Relaxed structures: Pm-3m LaCd(111) on P63/mmc Nb2GaC(0001)

1 cell of LaCd(111) on 3 of Nb2GaC(0001), with [1-10] along [1-100]; the film is strained by −2.0% and −2.0% in the plane and +1.9% along its normal. The learned potential PET-MAD placed the film on the substrate, for up to three pairs of terminations. DFT then relaxed up to 6 Å on each side of the interface, with the rest of the substrate held and the rest of the film rigid, and the same atoms of each slab alone.

The interface (6 C, 6 Cd, 6 Ga, 6 La and 12 Nb atoms), relaxed in r2SCAN+rVV10:
36
Lattice="0 5.4146 0 -4.6892 -2.7073 0 0 0 38.4" pbc="T T F"
Ga -4.686 -0.906 6.544
Ga -3.123 1.801 6.544
Ga -1.56 4.508 6.544
Nb -3.128 -1.805 8.646
Nb -1.565 0.902 8.646
Nb -0.002 3.61 8.646
C -3.129 0 9.87
C -0.003 0 9.87
C -1.566 2.707 9.87
Nb -1.566 -0.903 11.096
Nb -3.129 1.805 11.096
Nb -0.003 1.805 11.096
Ga -3.126 -1.805 13.258
Ga -1.563 0.902 13.258
Ga 0 3.61 13.258
Nb -4.685 -0.904 15.412
Nb -3.122 1.804 15.415
Nb -1.559 4.514 15.429
C -3.103 0.005 16.663
C -1.572 2.722 16.657
C -0.005 5.399 16.666
Nb -3.155 -1.807 17.866
Nb -4.671 0.87 17.863
Nb -1.543 0.943 17.872
Cd -3.139 1.734 20.267
La -1.577 4.431 20.487
La -0.028 1.744 21.383
Cd -1.569 4.456 23.483
La -3.145 1.74 23.964
Cd -0.032 1.734 25.401
La -1.595 4.441 26.55
Cd -3.157 1.738 27.687
La -0.034 1.736 28.756
Cd -1.595 4.444 30.144
La -3.16 1.736 31.072
Cd -0.032 1.734 31.938

The strained slab of Pm-3m LaCd(111) alone (6 Cd and 6 La atoms), relaxed in r2SCAN+rVV10:
12
Lattice="0 5.4146 0 -4.6892 -2.7073 0 0 0 25.6" pbc="T T F"
La -1.587 4.421 6.786
Cd -3.15 1.714 7.741
La -0.002 1.756 8.937
Cd -1.56 4.475 10.07
La -3.127 1.763 11.176
Cd -0.002 1.764 12.323
La -1.565 4.471 13.472
Cd -3.128 1.768 14.61
La -0.005 1.766 15.678
Cd -1.566 4.474 17.067
La -3.13 1.765 17.994
Cd -0.003 1.764 18.86

The interface (6 C, 6 Cd, 6 Ga, 6 La and 12 Nb atoms), relaxed in r2SCAN+rVV10:
36
Lattice="0 5.4146 0 -4.6892 -2.7073 0 0 0 40.32" pbc="T T F"
Ga -4.686 -0.906 7.3
Ga -3.123 1.801 7.3
Ga -1.56 4.508 7.3
Nb -3.128 -1.805 9.401
Nb -1.565 0.902 9.401
Nb -0.002 3.61 9.401
C -3.129 0 10.626
C -0.003 0 10.626
C -1.566 2.707 10.626
Nb -1.566 -0.903 11.851
Nb -3.129 1.805 11.851
Nb -0.003 1.805 11.851
Ga -3.126 -1.805 14.013
Ga -1.563 0.902 14.013
Ga 0 3.61 14.013
Nb -4.686 -0.901 16.176
Nb -3.125 1.805 16.191
Nb -1.561 4.511 16.184
C -3.113 0.002 17.425
C -1.57 2.717 17.424
C -0.002 5.403 17.428
Nb -3.143 -1.798 18.61
Nb -4.687 0.88 18.612
Nb -1.546 0.916 18.608
Cd -1.56 -0.896 20.913
Cd -4.686 -0.901 21.156
La -3.124 1.808 21.819
La -1.602 4.486 24.136
Cd -3.165 1.774 25.25
La -0.049 1.768 26.309
Cd -1.612 4.475 27.458
La -3.177 1.768 28.542
Cd -0.052 1.774 29.772
La -1.618 4.476 30.887
Cd -3.178 1.769 31.946
La -0.054 1.767 33.043

The strained slab of Pm-3m LaCd(111) alone (6 Cd and 6 La atoms), relaxed in r2SCAN+rVV10:
12
Lattice="0 5.4146 0 -4.6892 -2.7073 0 0 0 25.6" pbc="T T F"
Cd -1.596 4.488 6.71
La -3.164 1.773 7.572
Cd -0.034 1.781 8.571
La -1.587 -0.905 9.911
Cd -3.15 1.804 10.936
La -0.026 1.802 12.12
Cd -1.589 -0.905 13.27
La -3.154 1.803 14.353
Cd -0.029 1.808 15.583
La -1.596 -0.904 16.699
Cd -3.155 1.803 17.757
La -0.031 1.802 18.854

The interface (6 C, 6 Cd, 6 Ga, 6 La and 12 Nb atoms), relaxed in r2SCAN+rVV10:
36
Lattice="0 5.4146 0 -4.6892 -2.7073 0 0 0 38.4" pbc="T T F"
Nb -4.686 -0.903 6.823
Nb -3.123 1.804 6.823
Nb -1.56 4.512 6.823
C -3.123 -0.001 7.986
C -4.686 2.706 7.986
C -1.56 2.706 7.986
Nb -4.685 0.903 9.197
Nb -1.559 0.903 9.197
Nb -3.122 3.61 9.197
Ga -1.563 -0.902 11.359
Ga -3.126 1.805 11.359
Ga 0 1.805 11.359
Nb -4.674 0.91 13.514
Nb -1.571 0.907 13.509
Nb -3.125 3.594 13.515
C -3.127 0.026 14.736
C -4.66 2.695 14.738
C -1.582 2.688 14.737
Nb -4.687 -0.907 15.898
Nb -1.559 4.512 15.882
Nb -3.123 1.802 16.113
Ga -3.105 -0.949 18.173
Ga -0.805 0.443 18.167
Ga -0.758 3.181 18.175
La -3.118 1.787 19.806
Cd -4.676 -0.913 20.637
La -1.547 4.509 21.415
Cd -3.111 1.807 23.033
La -4.668 -0.892 23.872
Cd -1.542 4.518 25.122
La -3.105 1.81 26.271
Cd -4.668 -0.893 27.408
La -1.545 4.52 28.477
Cd -3.106 1.813 29.865
La -4.67 -0.895 30.793
Cd -1.543 4.518 31.659
